Relaxed point defects in Nb5B6 (Cmmm)

Each is one defect in a periodic cell, named by the atoms that it adds and removes. Nearby atoms may have rearranged, and its site needn't be the most stable one. Unless it was free, the lattice is the bulk crystal's, which may come from another functional.

Ba in place of one Nb atom (B54BaNb44), relaxed in r2SCAN:
99
Lattice="9.4618 0 0 0 0 -9.9161 -4.7309 11.4011 0" pbc="T T T"
Nb 3.158 0.018 -9.915
Nb 6.309 0.018 -9.915
Ba 0.003 8.499 -9.913
B 0.003 1.856 -8.256
B 3.16 1.869 -8.251
B 6.306 1.869 -8.251
Nb 3.157 4.434 -8.262
Nb 6.31 4.433 -8.262
Nb 4.733 6.973 -8.261
B -3.161 10.513 -8.255
B 3.166 10.513 -8.255
B 1.579 0.908 -8.249
B 4.733 0.917 -8.249
B 7.888 0.908 -8.249
Nb 0.002 4.381 -8.24
Nb -1.595 6.931 -8.234
Nb 1.599 6.931 -8.234
B -1.604 9.622 -8.188
B 1.609 9.622 -8.188
B 4.734 9.556 -8.236
B 0.003 10.533 -8.209
Nb 0.003 0.014 -6.593
Nb 3.152 0.024 -6.583
Nb 6.315 0.025 -6.583
Nb 1.581 2.608 -6.606
Nb 4.733 2.618 -6.605
Nb 7.886 2.608 -6.606
B -1.572 5.187 -6.606
B 1.577 5.188 -6.606
B 4.733 5.198 -6.607
B 0.002 6.216 -6.596
B 3.155 6.22 -6.608
B 6.312 6.22 -6.608
Nb -3.157 8.808 -6.599
Nb 0.003 8.812 -6.552
Nb 3.163 8.808 -6.599
B 1.577 0.921 -4.957
B 4.733 0.925 -4.957
B 7.89 0.921 -4.957
B 0.003 1.875 -4.957
B 3.157 1.887 -4.957
B 6.31 1.887 -4.957
Nb 0.003 4.432 -4.958
Nb 3.157 4.44 -4.957
Nb 6.309 4.44 -4.957
Nb -1.574 6.974 -4.957
Nb 1.579 6.974 -4.957
Nb 4.733 6.979 -4.957
B 4.734 9.549 -4.957
B -1.588 9.56 -4.957
B 1.593 9.56 -4.957
B -3.157 10.51 -4.957
B 0.003 10.517 -4.957
B 3.162 10.51 -4.957
Nb 0.003 8.812 -3.362
Nb 0.003 0.014 -3.321
Nb 3.152 0.024 -3.331
Nb 6.315 0.024 -3.331
Nb 1.581 2.608 -3.308
Nb 4.733 2.618 -3.309
Nb 7.886 2.608 -3.309
B -1.572 5.187 -3.308
B 1.577 5.187 -3.309
B 4.733 5.198 -3.308
B 0.002 6.215 -3.319
B 3.155 6.22 -3.307
B 6.312 6.22 -3.307
Nb -3.157 8.807 -3.315
Nb 3.163 8.808 -3.315
B 1.579 0.907 -1.665
B 4.733 0.917 -1.664
B 7.888 0.907 -1.665
B 0.003 1.856 -1.658
B 3.16 1.869 -1.663
B 6.306 1.869 -1.663
Nb 0.002 4.381 -1.675
Nb 3.157 4.433 -1.653
Nb 6.31 4.433 -1.653
Nb -1.595 6.93 -1.681
Nb 1.6 6.931 -1.681
Nb 4.733 6.973 -1.654
B -1.603 9.62 -1.725
B 1.609 9.621 -1.725
B 4.734 9.556 -1.678
B -3.16 10.513 -1.659
B 0.003 10.532 -1.704
B 3.166 10.513 -1.659
Nb 0.003 0.007 0.001
Nb 1.586 2.571 0.001
Nb 4.733 2.602 0.001
Nb 7.881 2.571 0.001
B -1.586 5.117 0.001
B 1.59 5.118 0
B 4.733 5.193 0.001
B 0.002 5.909 0
B 3.16 6.222 0.001
B 6.307 6.222 0.001
Nb -3.212 8.811 0.001
Nb 3.218 8.811 0.001
